Relaxed structures from a DFT study of the asymmetric 90.0° tilt grain boundary about [110], (-1 1 0)/(0 0 -1) in CsCl-type NiAl

They can include metastable forms and reference structures, such as a clean host or a free molecule. Learned potentials proposed many of the starting structures, and made any amorphous part.

A form of the boundary (167 Al and 167 Ni atoms), relaxed in r2SCAN:
334
Lattice="4.05 0 -0.0003 0 20.1481 -0.0011 -0.0031 -5.8446 48.7899" pbc="T T T"
Al 2.025 0 0
Ni 0 1.451 0.008
Al 2.025 2.906 0.029
Ni 0 4.358 0.028
Al 2.025 5.797 0.02
Ni 0 7.23 0.022
Al 2.025 8.65 0.004
Ni 0 10.074 0
Al 2.021 11.496 -0.004
Al 0 -0.004 2.005
Ni 2.025 1.448 2.014
Al 0 2.903 2.035
Ni 2.025 4.364 2.033
Al 0 5.799 2.047
Ni 2.025 10.067 2.037
Al 0 11.5 2.039
Ni 2.025 12.926 2.018
Al 0 14.359 2.002
Ni 2.025 15.8 1.981
Al 0 17.238 1.974
Ni 2.025 18.682 1.983
Ni 2.025 7.229 2.053
Al 0 8.647 2.052
Al 2.025 -0.03 3.993
Ni -0.001 1.432 4.028
Al 2.025 2.909 4.025
Ni 0 4.385 4.044
Al 2.025 14.391 4.019
Ni 0 15.829 3.995
Al 2.025 17.236 4.003
Ni 0.001 18.65 3.979
Al 2.025 5.794 4.093
Ni 0 7.219 4.104
Al 2.025 8.641 4.11
Ni 0.001 10.047 4.08
Al 2.025 11.501 4.061
Ni 0 12.954 4.057
Al 0 -0.066 5.96
Ni 2.026 1.412 5.991
Al 0 2.911 5.981
Al 0 11.516 6.048
Al -0.001 14.433 6.023
Al 0 17.237 6.045
Ni 2.025 18.644 6.015
Ni 2.025 4.348 6.096
Ni 2.025 10.073 6.138
Ni 2.024 12.995 6.055
Ni 2.024 15.836 6.071
Al 0 5.767 6.152
Ni 2.025 7.207 6.181
Al 0 8.648 6.175
Ni 0.001 1.415 7.848
Al 2.025 -0.01 7.978
Al 2.026 2.75 8.016
Ni 4.049 13.015 7.961
Ni -0.001 18.696 8.019
Ni 0 4.16 8.128
Al 2.023 11.645 8.074
Al 2.024 14.373 8.116
Ni 4.049 15.795 8.123
Al 2.024 17.26 8.119
Al 2.025 5.678 8.175
Ni -0.001 7.188 8.23
Al 2.024 8.712 8.209
Ni 4.048 10.235 8.162
Al 0 0.12 9.837
Ni 2.026 3.946 9.991
Ni 2.022 10.456 10.048
Ni 2.024 15.709 10.048
Ni 2.025 18.868 9.989
Ni 2.024 7.166 10.069
Al 4.048 17.263 10.149
Al 0.001 2.678 10.166
Al 4.048 5.521 10.166
Al -0.001 8.847 10.184
Al 4.048 11.742 10.171
Al 4.049 14.398 10.156
Ni 2.023 13.118 11.07
Ni 2.026 1.148 11.172
Ni 4.045 -1.066 11.747
Ni 2.019 5.433 11.784
Ni 4.046 7.163 11.843
Ni 2.025 8.881 11.777
Ni 2.019 17.352 11.786
Al 2.021 3.168 12.611
Al 2.023 11.15 12.604
Al 2.022 15.122 12.599
Al 4.048 1.191 12.745
Al 4.047 13.138 12.703
Al 2.02 -0.757 12.904
Al 4.045 5.087 13.016
Al 4.049 9.234 13.013
Al 4.045 17.079 12.982
Al 2.021 7.159 13.233
Ni 2.022 13.161 14.142
Ni 2.023 1.233 14.243
Ni 4.046 -0.88 14.327
Ni 4.047 3.095 14.334
Ni 4.047 11.238 14.302
Ni 4.047 15.092 14.277
Ni 2.02 17.171 14.345
Ni 2.02 5.046 14.42
Ni 2.024 9.27 14.418
Ni 4.047 7.159 14.529
Al 2.021 -0.891 15.72
Al 4.047 1.106 15.734
Al 4.047 13.184 15.729
Al 2.022 15.148 15.693
Al 4.046 17.194 15.739
Al 2.022 3.092 15.796
Al 4.046 5.103 15.838
Al 4.047 9.221 15.826
Al 2.022 11.252 15.752
Al 2.022 7.159 15.888
Ni 4.046 -0.91 17.139
Ni 2.021 17.2 17.122
Ni 2.021 1.091 17.204
Ni 4.047 3.083 17.225
Ni 2.022 5.107 17.234
Ni 4.046 7.161 17.247
Ni 2.021 9.218 17.218
Ni 4.046 11.226 17.207
Ni 2.022 13.208 17.218
Ni 4.047 15.181 17.15
Al 2.021 -0.934 18.609
Al 4.046 1.077 18.641
Al 2.022 15.22 18.62
Al 4.046 17.216 18.6
Al 2.022 3.099 18.664
Al 4.047 5.124 18.67
Al 2.021 7.161 18.675
Al 4.047 9.192 18.665
Al 2.022 11.204 18.661
Al 4.047 13.212 18.652
Ni 4.047 -0.929 20.061
Ni 2.021 1.08 20.087
Ni 4.046 3.101 20.092
Ni 2.022 5.128 20.098
Ni 4.046 7.157 20.088
Ni 2.022 9.182 20.101
Ni 4.047 11.2 20.099
Ni 2.022 13.213 20.099
Ni 4.046 15.221 20.067
Ni 2.022 17.221 20.064
Al 2.021 -0.925 21.509
Al 4.046 1.087 21.516
Al 2.021 3.108 21.523
Al 4.046 5.131 21.525
Al 2.021 7.154 21.529
Al 4.047 9.174 21.53
Al 2.022 11.192 21.532
Al 4.047 13.211 21.527
Al 2.021 15.222 21.516
Al 4.047 17.222 21.508
Ni 4.046 -0.919 22.956
Ni 2.022 1.091 22.955
Ni 4.046 3.109 22.959
Ni 2.021 5.13 22.966
Ni 4.046 7.152 22.964
Ni 2.022 9.173 22.973
Ni 4.047 11.191 22.969
Ni 2.022 13.208 22.964
Ni 4.047 15.219 22.964
Ni 2.021 17.224 22.968
Al 4.047 -2.924 24.394
Al 2.022 -0.913 24.392
Al 4.046 1.095 24.39
Al 2.021 3.109 24.389
Al 4.046 5.13 24.391
Al 2.022 7.15 24.395
Al 4.047 9.171 24.398
Al 2.022 11.192 24.4
Al 4.047 13.206 24.4
Al 2.022 15.214 24.397
Ni 2.022 -2.923 25.822
Ni 4.047 -0.918 25.826
Ni 2.021 1.093 25.826
Ni 4.046 3.11 25.82
Ni 2.021 5.128 25.816
Ni 4.047 7.149 25.826
Ni 2.022 9.171 25.824
Ni 4.047 11.191 25.831
Ni 2.021 13.21 25.835
Ni 4.047 15.22 25.833
Al 4.047 -2.921 27.282
Al 2.022 -0.921 27.273
Al 4.046 1.09 27.262
Al 2.021 3.109 27.258
Al 4.046 5.127 27.26
Al 2.022 7.147 27.261
Al 4.047 9.17 27.265
Al 2.022 11.193 27.267
Al 4.047 13.214 27.273
Al 2.022 15.226 27.28
Ni 2.021 -2.92 28.726
Ni 4.047 -0.92 28.722
Ni 2.021 1.088 28.69
Ni 4.046 3.101 28.69
Ni 2.021 5.119 28.689
Ni 4.047 7.144 28.701
Ni 2.021 9.173 28.692
Ni 4.047 11.2 28.697
Ni 2.022 13.221 28.703
Ni 4.046 15.23 28.728
Al 4.046 1.089 30.138
Al 2.021 3.097 30.129
Al 4.046 5.109 30.124
Al 2.022 7.14 30.115
Al 4.047 9.177 30.119
Al 2.021 11.202 30.125
Al 4.047 13.224 30.149
Al 4.047 -2.915 30.189
Al 2.021 -0.919 30.17
Al 2.022 15.235 30.181
Ni 4.047 7.14 31.543
Ni 4.046 -0.88 31.639
Ni 2.021 1.093 31.571
Ni 4.047 3.075 31.582
Ni 2.022 5.083 31.571
Ni 2.021 9.194 31.556
Ni 4.046 11.218 31.565
Ni 2.022 13.21 31.585
Ni 2.022 -2.899 31.668
Ni 4.047 15.211 31.651
Al 2.022 7.142 32.901
Al 2.021 3.049 33.038
Al 4.046 5.08 32.964
Al 4.047 9.198 32.952
Al 2.021 11.209 32.994
Al 4.047 -2.893 33.051
Al 2.021 -0.847 33.096
Al 4.046 1.117 33.06
Al 4.047 13.195 33.055
Al 2.022 15.192 33.069
Ni 4.047 7.142 34.261
Ni 2.023 -2.87 34.445
Ni 2.02 5.031 34.371
Ni 2.023 9.255 34.369
Ni 4.046 -0.791 34.513
Ni 4.047 3.063 34.487
Ni 4.046 11.206 34.456
Ni 2.021 13.068 34.547
Ni 4.047 15.181 34.462
Ni 2.021 1.14 34.648
Al 2.022 7.142 35.556
Al -0.002 -2.778 35.808
Al 4.044 5.067 35.776
Al -0.002 9.214 35.773
Al 2.023 15.058 35.885
Al 4.045 13.11 36.044
Al 4.046 1.163 36.086
Al 2.021 -0.821 36.19
Al 2.02 3.151 36.186
Al 2.022 11.133 36.178
Ni -0.002 7.138 36.947
Ni 2.024 -3.051 37.004
Ni 2.018 5.42 37.012
Ni 2.024 8.868 37.005
Ni -0.002 15.367 37.043
Ni 2.017 13.152 37.617
Ni 2.02 1.183 37.72
Al 4.045 -2.962 38.64
Al 4.044 -0.097 38.633
Al 4.045 2.559 38.619
Al 4.044 5.454 38.606
Al 4.045 8.78 38.623
Al 4.042 11.623 38.623
Ni 2.019 -1.408 38.742
Ni 2.021 3.845 38.742
Ni 2.019 7.135 38.721
Ni 2.018 -4.567 38.801
Ni 2.017 10.355 38.799
Al 4.043 14.181 38.953
Ni 4.045 4.066 40.627
Al 2.019 5.588 40.581
Ni 4.044 7.113 40.56
Al 2.018 8.623 40.614
Al 2.019 -2.959 40.671
Ni 4.044 -1.494 40.666
Al 2.019 -0.072 40.673
Al 2.02 2.656 40.716
Ni 4.043 10.141 40.662
Ni 4.044 -4.395 40.771
Ni 4.045 1.286 40.828
Al 2.017 11.551 40.773
Al 2.018 14.311 40.812
Ni 4.042 12.886 40.942
Al 4.043 5.652 42.614
Ni 2.018 7.094 42.609
Al 4.043 8.534 42.638
Al 4.044 -2.936 42.745
Ni 2.019 -1.535 42.719
Ni 2.019 1.306 42.735
Al 4.044 2.785 42.742
Ni 2.018 4.228 42.651
Ni 2.018 9.953 42.694
Ni 2.018 -4.343 42.775
Al 4.044 -0.132 42.766
Al 4.043 11.39 42.809
Ni 2.017 12.889 42.798
Al 4.043 14.367 42.83
Ni 4.043 1.347 44.733
Al 2.018 2.8 44.729
Ni 4.043 4.254 44.71
Al 2.018 5.66 44.68
Ni 4.043 7.082 44.685
Al 2.018 8.507 44.696
Ni 4.043 9.916 44.745
Ni 4.043 -4.349 44.811
Al 2.018 -2.935 44.787
Ni 4.043 -1.528 44.795
Al 2.018 -0.09 44.771
Al 2.018 11.392 44.765
Ni 4.044 12.869 44.762
Al 2.018 14.331 44.796
Al 4.043 5.654 46.737
Ni 2.018 7.072 46.736
Al 4.043 8.502 46.742
Ni 2.018 -4.381 46.806
Al 4.043 -2.937 46.815
Ni 2.018 -1.499 46.809
Al 4.043 -0.058 46.787
Ni 2.018 1.375 46.771
Al 4.043 2.801 46.751
Ni 2.018 4.234 46.753
Ni 2.018 9.937 46.757
Al 4.043 11.398 46.754
Ni 2.018 12.853 46.776
Al 4.043 14.305 46.784
Ni 4.043 7.071 48.768
Al 2.018 8.504 48.77
Ni 4.043 9.943 48.761
Al 2.018 11.395 48.76
Ni 4.043 12.85 48.781

A form of the boundary (166 Al and 166 Ni atoms), relaxed in r2SCAN:
332
Lattice="4.05 0 0.0006 0 20.1481 0.0017 2.0163 -6.3423 48.5943" pbc="T T T"
Ni 1.012 0.004 1.008
Al 3.037 1.442 1.003
Ni 1.012 2.891 0.992
Al 3.037 4.336 0.996
Ni 1.012 5.768 0.988
Al 3.037 7.201 0.991
Ni 1.012 8.64 1
Al 3.037 10.074 1.01
Ni 1.013 11.511 1.034
Al 3.037 12.943 1.035
Ni 1.013 14.375 1.046
Al 3.038 15.814 1.021
Ni 1.012 17.255 1.013
Al 3.037 18.708 1.007
Ni 3.037 -0.006 3.026
Al 1.012 1.441 3.021
Ni 3.037 2.888 3.004
Al 1.012 4.331 3.017
Ni 3.037 5.773 3.026
Al 1.012 7.206 3.009
Ni 3.037 8.639 3.015
Al 1.012 10.063 3.044
Ni 3.037 17.261 3.013
Al 1.012 18.7 3.017
Ni 3.037 11.502 3.056
Al 1.012 12.945 3.08
Ni 3.037 14.388 3.057
Al 1.012 15.834 3.052
Ni 1.012 -0.053 5.05
Al 3.037 1.427 4.999
Ni 1.012 2.883 5.045
Al 3.037 4.338 4.998
Al 3.037 7.227 5.026
Al 3.037 18.679 5.025
Ni 1.012 5.814 5.05
Ni 1.012 8.609 5.067
Al 3.037 10.027 5.076
Ni 1.012 11.456 5.082
Al 3.037 12.948 5.091
Ni 1.012 14.441 5.082
Al 3.036 15.873 5.076
Ni 1.012 17.295 5.072
Ni 3.037 2.882 6.939
Ni 3.037 -0.057 6.963
Al 1.012 1.371 7.03
Al 1.012 4.391 7.032
Ni 3.037 5.817 6.962
Al 1.012 12.949 7.025
Al 1.012 9.981 7.124
Ni 3.038 11.389 7.078
Ni 3.036 14.51 7.078
Al 1.012 15.92 7.122
Al 1.012 7.144 7.195
Ni 3.037 8.52 7.169
Ni 3.037 17.385 7.169
Al 1.012 18.763 7.192
Ni 1.012 2.88 8.822
Al 3.037 1.495 8.895
Al 3.037 4.266 8.896
Al 3.037 12.95 8.894
Ni 1.012 11.516 9.046
Ni 1.012 14.384 9.043
Al 3.036 9.993 9.12
Al 3.037 15.909 9.116
Al 3.036 7.037 9.28
Ni 1.012 8.525 9.26
Ni 1.012 17.379 9.252
Al 3.038 18.869 9.277
Ni 1.012 0.493 9.847
Ni 1.012 5.265 9.851
Ni 3.036 11.652 10.837
Ni 3.037 14.253 10.832
Al 1.012 2.879 11.177
Ni 3.037 8.789 11.219
Al 1.012 10.244 11.186
Al 1.011 12.953 11.167
Al 1.011 15.661 11.18
Ni 3.035 17.114 11.214
Al 1.012 -1.403 11.36
Al 3.037 0.73 11.392
Al 3.037 5.026 11.394
Al 1.011 7.158 11.365
Ni 1.012 0.833 12.71
Ni 3.037 2.877 12.742
Ni 1.012 4.922 12.714
Ni 3.038 -1.158 12.918
Ni 3.036 6.912 12.923
Ni 1.012 8.842 13.041
Ni 3.039 10.713 12.963
Ni 3.035 15.188 12.957
Ni 1.01 17.06 13.036
Al 3.036 12.95 13.967
Al 3.036 0.885 14.221
Al 1.012 2.876 14.163
Al 3.037 4.869 14.223
Al 1.013 10.976 14.2
Al 1.011 14.925 14.195
Al 1.012 -1.076 14.302
Al 1.011 6.829 14.306
Al 3.037 8.851 14.332
Al 3.036 17.05 14.327
Ni 3.037 2.876 15.638
Ni 3.037 10.984 15.625
Ni 1.011 12.951 15.63
Ni 3.037 14.917 15.618
Ni 3.036 -1.096 15.729
Ni 1.011 0.913 15.684
Ni 1.012 4.839 15.682
Ni 3.037 6.847 15.734
Ni 1.012 8.903 15.722
Ni 1.011 16.997 15.716
Al 1.011 -1.124 17.136
Al 3.036 0.894 17.132
Al 1.012 2.876 17.132
Al 3.037 4.857 17.134
Al 1.012 6.873 17.139
Al 3.037 8.926 17.119
Al 1.012 10.947 17.084
Al 3.036 12.953 17.071
Al 1.011 14.956 17.082
Al 3.036 16.973 17.115
Ni 3.036 -1.142 18.539
Ni 3.037 6.892 18.544
Ni 1.012 8.926 18.519
Ni 3.036 10.952 18.51
Ni 1.012 12.952 18.526
Ni 3.037 14.951 18.512
Ni 1.011 16.974 18.519
Ni 1.011 0.875 18.584
Ni 3.037 2.875 18.582
Ni 1.012 4.875 18.589
Al 1.011 -1.163 19.989
Al 3.036 0.856 20.006
Al 1.012 2.874 20.017
Al 3.037 4.892 20.008
Al 1.012 6.914 19.99
Al 3.037 8.929 19.974
Al 1.012 10.938 19.969
Al 3.037 12.951 19.973
Al 1.011 14.964 19.969
Al 3.036 16.973 19.973
Ni 3.036 -1.164 21.426
Ni 1.012 0.853 21.444
Ni 1.011 4.894 21.447
Ni 3.036 6.915 21.422
Ni 1.012 8.931 21.421
Ni 3.037 10.938 21.422
Ni 1.012 12.951 21.419
Ni 3.036 14.964 21.422
Ni 1.011 16.971 21.423
Ni 3.037 2.873 21.451
Al 1.012 -1.163 22.862
Al 3.036 0.85 22.871
Al 1.011 2.871 22.872
Al 3.037 4.896 22.868
Al 1.011 6.915 22.861
Al 3.037 8.924 22.857
Al 1.012 10.938 22.856
Al 3.037 12.951 22.854
Al 1.011 14.965 22.855
Al 3.036 16.977 22.857
Ni 1.011 -3.169 24.297
Ni 3.037 -1.159 24.303
Ni 1.011 0.855 24.3
Ni 3.036 2.873 24.296
Ni 1.012 4.889 24.291
Ni 3.036 6.905 24.297
Ni 1.011 8.921 24.303
Ni 3.037 10.937 24.298
Ni 1.012 12.955 24.294
Ni 3.036 14.969 24.291
Al 3.037 -3.168 25.738
Al 5.062 -1.155 25.74
Al 3.036 0.859 25.741
Al 5.061 2.872 25.739
Al 3.036 4.886 25.738
Al 5.062 6.895 25.734
Al 3.036 8.913 25.727
Al 5.062 10.939 25.723
Al 3.037 12.96 25.724
Al 5.061 14.973 25.733
Ni 5.061 8.916 27.148
Ni 3.036 10.937 27.144
Ni 5.062 -3.161 27.171
Ni 3.037 -1.154 27.173
Ni 5.061 0.859 27.176
Ni 3.036 2.872 27.172
Ni 5.061 4.879 27.173
Ni 3.037 6.895 27.172
Ni 5.061 12.957 27.15
Ni 3.037 14.973 27.169
Al 3.037 -3.163 28.622
Al 5.062 -1.154 28.625
Al 3.036 0.859 28.622
Al 5.061 2.872 28.625
Al 3.036 4.881 28.621
Al 5.061 6.896 28.604
Al 3.036 8.918 28.586
Al 5.061 10.936 28.578
Al 3.037 12.954 28.588
Al 5.062 14.973 28.606
Ni 5.061 8.935 30.006
Ni 3.036 10.935 30.013
Ni 5.062 12.935 30.011
Ni 5.062 -3.164 30.076
Ni 3.036 -1.141 30.083
Ni 5.061 0.858 30.069
Ni 3.037 2.858 30.085
Ni 5.061 4.884 30.075
Ni 3.036 6.918 30.05
Ni 3.037 14.952 30.055
Al 3.037 -3.163 31.48
Al 5.062 -1.146 31.512
Al 3.036 0.857 31.524
Al 5.061 2.863 31.51
Al 3.036 4.884 31.476
Al 5.061 6.936 31.456
Al 3.036 8.953 31.461
Al 5.061 10.934 31.463
Al 3.037 12.916 31.463
Al 5.062 14.934 31.459
Ni 5.062 -3.187 32.879
Ni 5.061 4.907 32.873
Ni 3.036 6.963 32.86
Ni 5.061 8.971 32.912
Ni 5.062 12.897 32.91
Ni 3.037 14.906 32.865
Ni 3.036 -1.107 32.977
Ni 5.062 0.859 32.965
Ni 3.036 2.826 32.97
Ni 3.036 10.934 32.957
Al 3.037 -3.24 34.267
Al 3.036 4.959 34.262
Al 5.062 6.981 34.289
Al 5.061 14.886 34.293
Al 5.062 -1.115 34.399
Al 5.06 2.834 34.395
Al 3.036 8.941 34.371
Al 5.061 10.934 34.431
Al 3.037 12.925 34.373
Al 3.037 0.86 34.628
Ni 5.063 -3.25 35.559
Ni 3.038 -1.378 35.637
Ni 3.034 3.097 35.632
Ni 5.061 4.968 35.554
Ni 3.037 6.898 35.672
Ni 3.035 14.968 35.676
Ni 5.061 8.888 35.88
Ni 3.036 10.933 35.853
Ni 5.061 12.977 35.884
Al 5.062 6.652 37.23
Al 3.036 8.784 37.2
Al 3.036 13.08 37.203
Al 5.061 15.213 37.235
Ni 3.038 -3.304 37.381
Al 5.062 -1.851 37.414
Al 5.062 0.857 37.427
Al 5.061 3.566 37.408
Ni 3.036 5.021 37.376
Al 5.061 10.931 37.417
Ni 3.036 -0.443 37.762
Ni 3.037 2.158 37.757
Ni 5.061 8.545 38.743
Ni 5.061 13.317 38.748
Al 3.035 -5.059 39.317
Ni 5.061 -3.57 39.342
Ni 5.061 5.285 39.334
Al 3.037 6.773 39.315
Al 3.036 -2.1 39.478
Ni 5.061 2.294 39.548
Al 3.037 3.817 39.474
Ni 5.061 -0.574 39.551
Al 3.036 0.86 39.7
Al 3.036 9.544 39.698
Al 3.036 12.315 39.7
Ni 5.061 10.93 39.772
Al 5.061 -4.953 41.403
Ni 3.036 -3.575 41.426
Ni 3.036 5.29 41.426
Al 5.061 6.666 41.4
Al 5.061 -2.11 41.473
Ni 3.037 -0.7 41.516
Ni 3.035 2.421 41.516
Al 5.061 3.829 41.47
Al 5.061 0.861 41.569
Ni 3.036 7.993 41.632
Al 5.061 9.419 41.562
Al 5.061 12.439 41.565
Ni 3.036 13.867 41.632
Ni 3.036 10.928 41.656
Ni 5.061 -3.485 43.523
Al 3.037 -2.063 43.519
Ni 5.061 -0.631 43.512
Al 3.036 0.862 43.503
Ni 5.061 2.354 43.513
Al 3.036 3.783 43.519
Ni 5.061 5.201 43.528
Ni 5.061 7.996 43.544
Ni 5.061 10.927 43.549
Ni 5.061 13.863 43.545
Al 3.036 -4.869 43.569
Al 3.036 6.583 43.569
Al 3.036 9.472 43.597
Al 3.036 12.383 43.596
Al 5.061 -2.024 45.543
Ni 3.036 -0.579 45.537
Al 5.061 0.865 45.515
Ni 3.036 2.308 45.538
Al 5.061 -4.89 45.577
Ni 3.036 -3.451 45.581
Al 5.061 3.747 45.55
Ni 3.036 5.171 45.579
Al 5.061 6.604 45.585
Ni 3.036 8.037 45.568
Al 5.061 9.479 45.578
Ni 3.036 10.922 45.59
Al 5.061 12.369 45.573
Ni 3.036 13.816 45.568
Ni 5.06 -0.565 47.549
Al 3.036 -4.898 47.587
Ni 5.061 -3.445 47.581
Al 3.035 -2.004 47.573
Al 3.036 0.867 47.56
Ni 5.06 2.299 47.56
Al 3.036 3.736 47.584
Ni 5.061 5.17 47.595
Al 3.036 6.609 47.604
Ni 5.061 8.042 47.606
Al 3.036 9.474 47.598
Ni 5.061 10.919 47.602
Al 3.036 12.367 47.592
Ni 5.061 13.806 47.586
